Relaxed surfaces of NbMoC (Fdd2)

Miller indices refer to the conventional cell with roughly a = 9.7 Å, b = 10.8 Å, c = 6.1 Å. A slab's termination, or an adsorbate's site, needn't be the most stable one. Unless it was free, the lattice is the bulk crystal's, which may come from another functional.

A (101) slab (12 C, 12 Mo and 12 Nb atoms), relaxed in r2SCAN with the first 20 atoms held:
36
Lattice="5.6924 0 0 0 10.7608 0 0 0 21.2014" pbc="T T F"
Nb 0.161 6.29 6.398
Nb 3.007 7.161 6.398
Mo 0.193 0.908 6.501
Mo 3.039 1.782 6.501
C 4.935 2.748 6.619
C 2.088 10.703 6.619
C 2.012 5.26 6.655
C 4.858 8.191 6.655
Mo 1.044 3.526 7.403
Nb 3.898 4.521 7.394
Nb 1.051 8.93 7.394
Mo 3.891 9.925 7.403
Nb 1.815 0.853 8.745
Nb 4.661 1.837 8.745
Mo 1.789 6.199 8.714
Mo 4.635 7.252 8.714
C 3.677 5.437 9.344
C 0.831 8.013 9.344
C 0.816 2.747 9.354
C 3.662 10.704 9.354
Mo 5.52 4.527 9.933
Mo 2.674 8.924 9.933
Nb 2.673 3.602 9.973
Nb 5.519 9.848 9.973
Mo 3.467 0.846 11.269
Mo 0.621 1.845 11.269
Nb 3.459 6.263 11.331
Nb 0.613 7.188 11.331
C 5.324 0.16 12.047
C 2.478 2.53 12.047
C 5.306 5.386 12.049
C 2.46 8.065 12.049
Mo 4.347 3.539 12.134
Mo 1.501 9.912 12.134
Nb 1.473 4.381 12.388
Nb 4.319 9.07 12.388

A (101) slab (12 C, 12 Mo and 12 Nb atoms), relaxed in r2SCAN with the first 20 atoms held:
36
Lattice="5.6924 0 0 0 10.7608 0 0 0 21.2014" pbc="T T F"
Nb 1.457 4.383 6.312
Nb 4.303 9.068 6.312
Mo 4.326 3.536 6.54
Mo 1.48 9.915 6.54
C 5.312 0.17 6.638
C 2.466 2.52 6.638
C 5.294 5.387 6.643
C 2.448 8.064 6.643
Mo 3.457 0.833 7.427
Mo 0.611 1.857 7.427
Nb 3.445 6.252 7.367
Nb 0.599 7.199 7.367
Nb 2.701 3.544 8.714
Nb 5.547 9.907 8.714
Mo 5.53 4.562 8.75
Mo 2.683 8.889 8.75
C 0.816 2.747 9.348
C 3.662 10.704 9.348
C 3.677 5.437 9.358
C 0.831 8.013 9.358
Nb 1.825 0.874 9.954
Nb 4.672 1.816 9.954
Mo 1.817 6.273 9.96
Mo 4.663 7.178 9.96
Mo 1.035 3.535 11.294
Nb 3.877 4.51 11.307
Nb 1.031 8.941 11.307
Mo 3.881 9.916 11.294
C 1.985 5.265 12.029
C 4.831 8.186 12.029
C 4.928 2.747 12.082
C 2.082 10.704 12.082
Mo 0.174 0.909 12.193
Mo 3.02 1.782 12.193
Nb 0.128 6.291 12.28
Nb 2.974 7.16 12.28

A (101) slab with H added as an adsorbate (12 C, 1 H, 12 Mo and 12 Nb atoms), relaxed in r2SCAN with the first 20 atoms held:
37
Lattice="5.6924 0 0 0 10.7608 0 0 0 21.2014" pbc="T T F"
Nb 0.161 6.29 6.398
Nb 3.007 7.161 6.398
Mo 0.193 0.908 6.501
Mo 3.039 1.782 6.501
C 4.935 2.748 6.619
C 2.088 10.703 6.619
C 2.012 5.26 6.655
C 4.858 8.191 6.655
Mo 1.044 3.526 7.403
Nb 3.898 4.521 7.394
Nb 1.051 8.93 7.394
Mo 3.891 9.925 7.403
Nb 1.815 0.853 8.745
Nb 4.661 1.837 8.745
Mo 1.789 6.199 8.714
Mo 4.635 7.252 8.714
C 3.677 5.437 9.344
C 0.831 8.013 9.344
C 0.816 2.747 9.354
C 3.662 10.704 9.354
Mo 5.521 4.538 9.932
Mo 2.677 8.911 9.942
Nb 2.674 3.603 9.976
Nb 5.526 9.868 9.978
Mo 3.423 0.846 11.256
Mo 0.609 1.856 11.273
Nb 3.455 6.271 11.328
Nb 0.599 7.194 11.322
C 5.252 0.204 12.009
C 2.461 2.536 12.041
C 5.299 5.38 12.04
C 2.469 8.089 11.992
Mo 4.332 3.541 12.141
Mo 1.373 9.876 12.203
Nb 1.464 4.39 12.395
Nb 4.282 9.094 12.462
H 0.293 8.918 13.478

A (101) slab with H added as an adsorbate (12 C, 1 H, 12 Mo and 12 Nb atoms), relaxed in r2SCAN with the first 20 atoms held:
37
Lattice="5.6924 0 0 0 10.7608 0 0 0 21.2014" pbc="T T F"
Nb 1.457 4.383 6.312
Nb 4.303 9.068 6.312
Mo 4.326 3.536 6.54
Mo 1.48 9.915 6.54
C 5.312 0.17 6.638
C 2.466 2.52 6.638
C 5.294 5.387 6.643
C 2.448 8.064 6.643
Mo 3.457 0.833 7.427
Mo 0.611 1.857 7.427
Nb 3.445 6.252 7.367
Nb 0.599 7.199 7.367
Nb 2.701 3.544 8.714
Nb 5.547 9.907 8.714
Mo 5.53 4.562 8.75
Mo 2.683 8.889 8.75
C 0.816 2.747 9.348
C 3.662 10.704 9.348
C 3.677 5.437 9.358
C 0.831 8.013 9.358
Nb 1.824 0.879 9.956
Nb 4.665 1.826 9.954
Mo 1.807 6.247 9.957
Mo 4.65 7.209 9.951
Mo 1.041 3.552 11.292
Nb 3.918 4.516 11.29
Nb 1.066 8.947 11.295
Mo 3.888 9.923 11.296
C 2.007 5.289 11.989
C 4.882 8.206 11.958
C 4.941 2.735 12.065
C 2.096 10.72 12.073
Mo 0.192 0.912 12.2
Mo 3.034 1.791 12.203
Nb 0.173 6.32 12.41
Nb 3.089 7.124 12.354
H 4.351 6.283 13.66

A (101) slab with Cl added as an adsorbate (12 C, 1 Cl, 12 Mo and 12 Nb atoms), relaxed in r2SCAN with the first 20 atoms held:
37
Lattice="5.6924 0 0 0 10.7608 0 0 0 21.2014" pbc="T T F"
Nb 1.457 4.383 6.312
Nb 4.303 9.068 6.312
Mo 4.326 3.536 6.54
Mo 1.48 9.915 6.54
C 5.312 0.17 6.638
C 2.466 2.52 6.638
C 5.294 5.387 6.643
C 2.448 8.064 6.643
Mo 3.457 0.833 7.427
Mo 0.611 1.857 7.427
Nb 3.445 6.252 7.367
Nb 0.599 7.199 7.367
Nb 2.701 3.544 8.714
Nb 5.547 9.907 8.714
Mo 5.53 4.562 8.75
Mo 2.683 8.889 8.75
C 0.816 2.747 9.348
C 3.662 10.704 9.348
C 3.677 5.437 9.358
C 0.831 8.013 9.358
Mo 1.8 6.23 9.94
Mo 4.65 7.212 9.949
Nb 1.821 0.868 9.951
Nb 4.669 1.813 9.958
Mo 1.038 3.541 11.29
Nb 3.916 4.529 11.302
Nb 1.066 8.926 11.287
Mo 3.881 9.896 11.292
C 2.017 5.279 11.914
C 4.84 8.151 11.983
C 4.943 2.739 12.073
C 2.086 10.72 12.062
Mo 0.178 0.895 12.192
Mo 3.033 1.786 12.189
Nb 0.22 6.318 12.402
Nb 3.012 7.152 12.468
Cl 1.563 7.025 14.509

A (101) slab with Cl added as an adsorbate (12 C, 1 Cl, 12 Mo and 12 Nb atoms), relaxed in r2SCAN with the first 20 atoms held:
37
Lattice="5.6924 0 0 0 10.7608 0 0 0 21.2014" pbc="T T F"
Nb 0.161 6.29 6.398
Nb 3.007 7.161 6.398
Mo 0.193 0.908 6.501
Mo 3.039 1.782 6.501
C 4.935 2.748 6.619
C 2.088 10.703 6.619
C 2.012 5.26 6.655
C 4.858 8.191 6.655
Mo 1.044 3.526 7.403
Nb 3.898 4.521 7.394
Nb 1.051 8.93 7.394
Mo 3.891 9.925 7.403
Nb 1.815 0.853 8.745
Nb 4.661 1.837 8.745
Mo 1.789 6.199 8.714
Mo 4.635 7.252 8.714
C 3.677 5.437 9.344
C 0.831 8.013 9.344
C 0.816 2.747 9.354
C 3.662 10.704 9.354
Mo 5.51 4.534 9.94
Mo 2.674 8.915 9.927
Nb 2.675 3.589 9.985
Nb 5.521 9.852 9.981
Mo 3.452 0.841 11.268
Mo 0.57 1.872 11.262
Nb 3.456 6.268 11.314
Nb 0.617 7.172 11.325
C 5.304 0.167 12.043
C 2.421 2.512 11.988
C 5.331 5.35 11.982
C 2.459 8.083 12.027
Mo 1.485 9.919 12.137
Mo 4.286 3.545 12.215
Nb 4.314 9.066 12.399
Nb 1.444 4.364 12.539
Cl 3.103 4.515 14.366

A (101) slab (12 C, 12 Mo and 12 Nb atoms), relaxed in HSE06+D4 with the first 20 atoms held:
36
Lattice="5.6924 0 0 0 10.7608 0 0 0 21.2014" pbc="T T F"
Nb 0.161 6.29 6.398
Nb 3.007 7.161 6.398
Mo 0.193 0.908 6.501
Mo 3.039 1.782 6.501
C 4.935 2.748 6.619
C 2.088 10.703 6.619
C 2.012 5.26 6.655
C 4.858 8.191 6.655
Mo 1.044 3.526 7.403
Nb 3.898 4.521 7.394
Nb 1.051 8.93 7.394
Mo 3.891 9.925 7.403
Nb 1.815 0.853 8.745
Nb 4.661 1.837 8.745
Mo 1.789 6.199 8.714
Mo 4.635 7.252 8.714
C 3.677 5.437 9.344
C 0.831 8.013 9.344
C 0.816 2.747 9.354
C 3.662 10.704 9.354
Nb 2.66 3.616 9.931
Mo 5.499 4.501 9.912
Mo 2.653 8.95 9.912
Nb 5.506 9.835 9.931
Mo 3.493 0.859 11.224
Mo 0.647 1.831 11.224
Nb 3.483 6.277 11.291
Nb 0.637 7.174 11.291
C 5.337 0.155 11.973
C 2.491 2.536 11.973
Mo 4.365 3.549 12.04
C 5.327 5.387 11.999
C 2.481 8.064 11.999
Mo 1.519 9.902 12.04
Nb 1.491 4.379 12.312
Nb 4.338 9.072 12.312

A (101) slab with H added as an adsorbate (12 C, 1 H, 12 Mo and 12 Nb atoms), relaxed in HSE06+D4 with the first 20 atoms held:
37
Lattice="5.6924 0 0 0 10.7608 0 0 0 21.2014" pbc="T T F"
Nb 0.161 6.29 6.398
Nb 3.007 7.161 6.398
Mo 0.193 0.908 6.501
Mo 3.039 1.782 6.501
C 4.935 2.748 6.619
C 2.088 10.703 6.619
C 2.012 5.26 6.655
C 4.858 8.191 6.655
Mo 1.044 3.526 7.403
Nb 3.898 4.521 7.394
Nb 1.051 8.93 7.394
Mo 3.891 9.925 7.403
Nb 1.815 0.853 8.745
Nb 4.661 1.837 8.745
Mo 1.789 6.199 8.714
Mo 4.635 7.252 8.714
C 3.677 5.437 9.344
C 0.831 8.013 9.344
C 0.816 2.747 9.354
C 3.662 10.704 9.354
Nb 2.659 3.619 9.932
Mo 5.498 4.515 9.914
Mo 2.663 8.934 9.906
Nb 5.521 9.864 9.926
Mo 3.445 0.866 11.211
Mo 0.635 1.853 11.232
Nb 3.474 6.291 11.283
Nb 0.615 7.201 11.293
C 5.262 0.204 11.941
C 2.491 8.1 11.922
C 2.477 2.553 11.967
Mo 4.35 3.562 12.046
C 5.32 5.394 11.987
Mo 1.386 9.881 12.092
Nb 1.48 4.399 12.322
Nb 4.282 9.099 12.366
H 0.322 8.733 13.223

A (101) slab (12 C, 12 Mo and 12 Nb atoms), relaxed in HSE06+D4 with the first 20 atoms held:
36
Lattice="5.6924 0 0 0 10.7608 0 0 0 21.2014" pbc="T T F"
Nb 1.457 4.383 6.312
Nb 4.303 9.068 6.312
Mo 4.326 3.536 6.54
Mo 1.48 9.915 6.54
C 5.312 0.17 6.638
C 2.466 2.52 6.638
C 5.294 5.387 6.643
C 2.448 8.064 6.643
Mo 3.457 0.833 7.427
Mo 0.611 1.857 7.427
Nb 3.445 6.252 7.367
Nb 0.599 7.199 7.367
Nb 2.701 3.544 8.714
Nb 5.547 9.907 8.714
Mo 5.53 4.562 8.75
Mo 2.683 8.889 8.75
C 0.816 2.747 9.348
C 3.662 10.704 9.348
C 3.677 5.437 9.358
C 0.831 8.013 9.358
Nb 1.844 0.89 9.924
Nb 4.69 1.8 9.924
Mo 1.83 6.285 9.921
Mo 4.676 7.166 9.921
Mo 1.014 3.546 11.251
Nb 3.856 4.501 11.269
Nb 1.009 8.95 11.269
Mo 3.86 9.905 11.251
C 4.92 2.745 12.011
C 1.97 5.27 11.966
C 4.816 8.181 11.966
C 2.074 10.706 12.011
Mo 0.156 0.908 12.105
Mo 3.002 1.782 12.105
Nb 0.115 6.29 12.19
Nb 2.961 7.161 12.19

A (101) slab with Cl added as an adsorbate (12 C, 1 Cl, 12 Mo and 12 Nb atoms), relaxed in HSE06+D4 with the first 20 atoms held:
37
Lattice="5.6924 0 0 0 10.7608 0 0 0 21.2014" pbc="T T F"
Nb 1.457 4.383 6.312
Nb 4.303 9.068 6.312
Mo 4.326 3.536 6.54
Mo 1.48 9.915 6.54
C 5.312 0.17 6.638
C 2.466 2.52 6.638
C 5.294 5.387 6.643
C 2.448 8.064 6.643
Mo 3.457 0.833 7.427
Mo 0.611 1.857 7.427
Nb 3.445 6.252 7.367
Nb 0.599 7.199 7.367
Nb 2.701 3.544 8.714
Nb 5.547 9.907 8.714
Mo 5.53 4.562 8.75
Mo 2.683 8.889 8.75
C 0.816 2.747 9.348
C 3.662 10.704 9.348
C 3.677 5.437 9.358
C 0.831 8.013 9.358
Nb 1.841 0.882 9.92
Nb 4.691 1.795 9.93
Mo 1.807 6.238 9.895
Mo 4.657 7.204 9.905
Mo 1.023 3.545 11.245
Mo 3.86 9.879 11.243
Nb 3.898 4.518 11.261
Nb 1.045 8.935 11.252
C 2.017 5.271 11.863
C 4.826 8.14 11.916
C 4.941 2.739 12.007
C 2.079 10.719 11.991
Mo 0.16 0.892 12.103
Mo 3.02 1.782 12.101
Nb 0.216 6.31 12.285
Nb 3.009 7.136 12.395
Cl 1.522 7.076 14.384
